Relaxed surfaces of ErZnSi (P63/mmc)

Miller indices refer to the conventional cell with roughly a = 4.1 Å, c = 7.7 Å. A slab's termination, or an adsorbate's site, needn't be the most stable one. Unless it was free, the lattice is the bulk crystal's, which may come from another functional.

A (10-12) slab (10 Er, 10 Si and 10 Zn atoms), relaxed in r2SCAN:
30
Lattice="4.0507 0 0 0 10.6233 0 0 0 26.6944" pbc="T T F"
Zn 2.025 1.017 7.667
Si 0 6.299 7.798
Er 0 3.05 8.134
Er 2.025 8.303 8.142
Si 0 10.584 8.409
Zn 2.025 5.331 8.479
Si 2.025 3.723 10.261
Zn 0 9.058 10.261
Er 2.025 0.658 10.692
Er 0 5.965 10.76
Zn 0 2.958 11.159
Si 2.025 8.279 11.182
Si 0 1.375 12.873
Zn 2.025 6.709 12.913
Er 2.025 3.673 13.347
Er 0 8.984 13.347
Zn 2.025 0.636 13.781
Si 0 5.97 13.821
Zn 0 4.388 15.535
Si 2.025 9.69 15.512
Er 0 1.38 15.934
Er 2.025 6.688 16.002
Si 2.025 3.623 16.433
Zn 0 8.911 16.433
Zn 2.025 2.014 18.216
Si 0 7.385 18.285
Er 0 4.295 18.561
Er 2.025 9.666 18.552
Si 0 1.047 18.896
Zn 2.025 6.329 19.027

A (10-11) slab (20 Er, 20 Si and 20 Zn atoms), relaxed in r2SCAN:
60
Lattice="4.0507 0 0 0 17.4282 0 0 0 31.3359" pbc="T T F"
Zn 2.025 1.571 7.768
Er 0 3.593 7.858
Zn 0 11.292 8.482
Si 0 0.785 8.805
Si 2.025 9.875 9.047
Si 2.025 5.215 9.323
Si 0 13.72 9.296
Er 2.025 15.913 9.267
Er 0 7.512 9.38
Zn 0 4.669 10.546
Zn 2.025 13.136 10.454
Er 2.025 2.246 10.772
Zn 0 17.368 11.022
Zn 2.025 8.742 11.17
Er 0 10.907 11.182
Si 2.025 16.826 12.08
Si 0 8.192 12.261
Er 0 14.536 12.385
Er 2.025 5.919 12.467
Si 0 3.616 12.652
Si 2.025 12.321 12.764
Zn 2.025 3.138 13.735
Zn 0 11.864 13.905
Er 0 0.821 13.966
Er 2.025 9.551 14.17
Zn 2.025 15.948 14.243
Zn 0 7.236 14.389
Si 0 15.468 15.304
Si 2.025 6.779 15.462
Er 0 4.478 15.668
Er 2.025 13.192 15.668
Si 2.025 2.176 15.874
Si 0 10.915 16.031
Zn 0 1.719 16.947
Zn 2.025 10.435 17.093
Er 2.025 16.833 17.166
Er 0 8.134 17.369
Zn 0 14.52 17.431
Zn 2.025 5.817 17.601
Si 2.025 14.062 18.572
Si 0 5.339 18.684
Er 2.025 3.036 18.869
Er 0 11.848 18.951
Si 0 0.763 19.075
Si 2.025 9.557 19.256
Zn 2.025 0.213 20.166
Er 0 15.476 20.154
Zn 0 9.015 20.314
Er 2.025 6.709 20.564
Zn 0 4.286 20.79
Zn 2.025 13.247 20.882
Er 0 1.443 21.956
Si 2.025 3.74 22.013
Si 0 12.663 22.04
Er 2.025 10.47 22.069
Si 2.025 16.508 22.289
Si 0 8.17 22.531
Zn 0 15.091 22.854
Er 0 5.362 23.478
Zn 2.025 7.384 23.568

A (10-11) slab (10 Er, 10 Si and 10 Zn atoms), relaxed in r2SCAN with the first 15 atoms held:
30
Lattice="4.0507 0 0 2.0253 8.7141 0 0 0 31.0683" pbc="T T F"
Si 4.051 8.186 12.189
Er 2.025 5.89 12.457
Si 4.051 3.594 12.724
Zn 2.025 3.123 13.795
Er 4.051 0.827 14.062
Zn 4.051 7.244 14.33
Si 2.025 6.774 15.4
Er 4.051 4.478 15.668
Si 2.025 2.181 15.936
Zn 4.051 1.711 17.006
Er 4.051 8.129 17.274
Zn 2.025 5.832 17.541
Si 4.051 5.362 18.612
Er 2.025 3.065 18.879
Si 4.051 0.769 19.147
Zn 2.025 1.54 7.807
Er 4.05 3.542 7.868
Si 4.051 0.811 8.899
Si 2.025 5.095 9.365
Er 4.051 7.304 9.401
Zn 4.051 4.568 10.59
Er 2.025 2.235 10.836
Zn 2.025 8.711 11.13
Zn 2.025 0.252 20.283
Er 2.025 6.745 20.261
Zn 4.051 4.367 20.836
Si 2.025 3.846 22.023
Er 4.051 1.591 22.068
Si 4.052 7.82 22.397
Zn 2.026 6.321 22.931

A (21-33) slab (36 Er, 36 Si and 36 Zn atoms), relaxed in r2SCAN:
108
Lattice="10.7171 0 0 1.531 17.8272 0 0 0 25.959" pbc="T T F"
Si 5.417 2.191 7.934
Si 6.081 11.387 7.914
Er 1.529 14.18 7.903
Zn 3.824 12.156 7.986
Er 8.54 10.14 8.329
Zn 3.043 16.6 8.307
Er 7.868 1.103 8.417
Zn 3.168 2.444 8.415
Zn 2.108 7.757 8.414
Si 10.544 8.123 8.588
Si 11.412 16.856 8.729
Er 4.533 5.873 8.928
Si 9.984 12.617 8.885
Er 5.291 14.858 8.92
Si 9.146 3.529 8.981
Zn 6.137 8.569 9.094
Zn 6.809 3.801 9.15
Zn 7.613 12.806 9.191
Zn 6.935 17.564 9.218
Er 1.447 10.688 9.432
Er 0.587 1.693 9.559
Si 3.817 8.609 9.842
Si 4.558 17.709 9.82
Er 8.41 6.547 9.88
Si 2.324 4.184 10.006
Er 9.197 15.44 10.03
Si 3.083 13.196 10.132
Zn 10.725 4.495 10.406
Zn 11.461 13.381 10.588
Zn 9.951 9.055 10.7
Er 5.378 11.278 10.703
Zn 9.193 0.047 10.832
Er 4.682 2.328 10.857
Si 7.619 9.249 11.053
Si 6.875 0.297 11.191
Si 6.111 4.947 11.174
Er 1.529 7.108 11.189
Si 6.893 13.865 11.244
Er 2.319 16.003 11.257
Zn 3.796 5.067 11.661
Zn 4.594 14.102 11.696
Er 8.397 2.933 11.831
Zn 3.058 9.689 11.814
Er 9.176 11.869 11.813
Zn 2.311 0.711 11.935
Er 5.334 7.722 12.255
Si 11.477 9.904 12.252
Er 6.107 16.636 12.335
Si 10.73 0.954 12.364
Si 9.951 5.584 12.37
Si 10.71 14.486 12.507
Zn 7.619 5.767 12.76
Zn 8.386 14.657 12.882
Er 1.531 3.55 12.979
Er 2.297 12.464 12.979
Zn 6.924 10.27 13.077
Zn 6.16 1.333 13.199
Si 4.6 10.441 13.452
Si 3.829 1.517 13.589
Si 3.049 6.146 13.595
Er 9.204 8.292 13.624
Si 3.833 15.023 13.707
Er 9.976 17.205 13.704
Zn 0.751 6.39 14.024
Er 5.383 4.168 14.128
Er 6.135 13.059 14.146
Zn 1.535 15.238 14.145
Zn 9.983 2.033 14.298
Zn 10.716 10.825 14.263
Er 2.274 8.925 14.702
Si 8.417 11.062 14.715
Si 7.668 2.153 14.785
Si 6.904 6.803 14.768
Er 3.064 17.819 14.77
Si 7.691 15.678 14.906
Er 9.097 4.772 15.102
Zn 4.586 7.053 15.127
Er 9.932 13.649 15.256
Zn 5.359 15.873 15.259
Zn 3.849 11.546 15.371
Zn 3.054 2.605 15.553
Si 1.51 11.731 15.827
Er 6.113 9.488 15.929
Si 0.738 2.917 15.953
Er 5.369 0.554 16.079
Si 10.753 7.218 16.139
Si 11.493 16.319 16.117
Er 2.475 5.407 16.4
Er 3.146 14.24 16.527
Zn 8.375 7.363 16.741
Zn 6.97 3.299 16.809
Zn 7.697 12.122 16.768
Zn 9.173 16.358 16.865
Er 9.246 1.227 17.031
Si 4.633 3.571 16.978
Er 10.019 10.07 17.039
Si 5.326 12.31 17.074
Si 3.899 8.072 17.23
Si 4.766 16.804 17.371
Zn 10.612 4.656 17.544
Er 5.911 5.997 17.542
Zn 2.485 17.17 17.545
Er 6.77 14.787 17.63
Zn 1.55 8.328 17.652
Si 8.362 4.909 18.025
Zn 11.486 12.772 17.973
Si 9.229 13.541 18.045
Er 3.064 10.747 18.056

A (21-32) slab (18 Er, 18 Si and 18 Zn atoms), relaxed in r2SCAN:
54
Lattice="8.9464 0 0 3.6681 10.0698 0 0 0 25.7649" pbc="T T F"
Si 7.976 1.934 7.718
Zn 4.536 7.097 7.787
Zn 6.362 0.189 7.907
Er 9.928 3.901 7.94
Si 3.63 4.994 7.951
Er 7.289 8.8 8.072
Zn 1.593 1.084 8.517
Si 8.176 6.057 8.812
Er 4.377 2.43 9.14
Zn 7.252 3.829 9.144
Er 10.746 7.417 9.181
Si 4.659 8.917 9.286
Si 9.042 9.773 10.121
Zn 2.748 4.725 10.163
Er 5.437 6.143 10.399
Er 8.029 1.146 10.483
Si 1.779 2.589 10.566
Zn 8.135 7.619 10.615
Si 6.238 3.423 11.327
Zn 3.641 8.453 11.374
Er 8.956 4.902 11.639
Er 6.304 9.94 11.581
Zn 5.309 1.314 11.835
Si 2.709 6.357 11.836
Zn 0.888 2.158 12.7
Si 7.147 7.168 12.69
Er 3.556 3.593 12.882
Er 9.863 8.628 12.882
Si 8.912 0.018 13.074
Zn 6.224 5.027 13.065
Si 4.403 0.829 13.929
Zn 10.75 5.872 13.93
Er 7.102 2.284 14.126
Er 4.476 7.316 14.184
Si 9.821 3.763 14.437
Zn 7.139 8.803 14.391
Si 5.333 4.596 15.199
Zn 11.592 9.637 15.15
Er 8.029 6.04 15.282
Er 1.675 1.043 15.366
Zn 4.365 2.46 15.602
Si 10.685 7.483 15.644
Si 6.121 8.338 16.479
Zn 8.807 3.357 16.621
Er 2.735 4.755 16.625
Er 8.981 9.839 16.584
Si 7.883 1.128 16.953
Zn 5.519 6.102 17.248
Er 3.491 8.456 17.693
Si 3.482 2.192 17.814
Er 6.131 3.285 17.825
Zn 9.697 6.997 17.858
Zn 2.576 0.088 17.977
Si 8.083 5.252 18.047

A (0001) slab (4 Er, 4 Si and 4 Zn atoms), relaxed in r2SCAN with the first 6 atoms held:
12
Lattice="4.0507 0 0 -2.0253 3.508 0 0 0 29.2395" pbc="T T F"
Si 2.025 1.169 11.628
Zn 0 2.339 11.628
Er 0 0 13.623
Zn 2.025 1.169 15.617
Si 0 2.339 15.617
Er 0 0 17.611
Zn 2.025 1.169 7.656
Si 0 2.339 7.954
Er 0 0 9.569
Si 2.025 1.169 19.524
Zn 0 2.339 19.735
Er 0 0 21.439
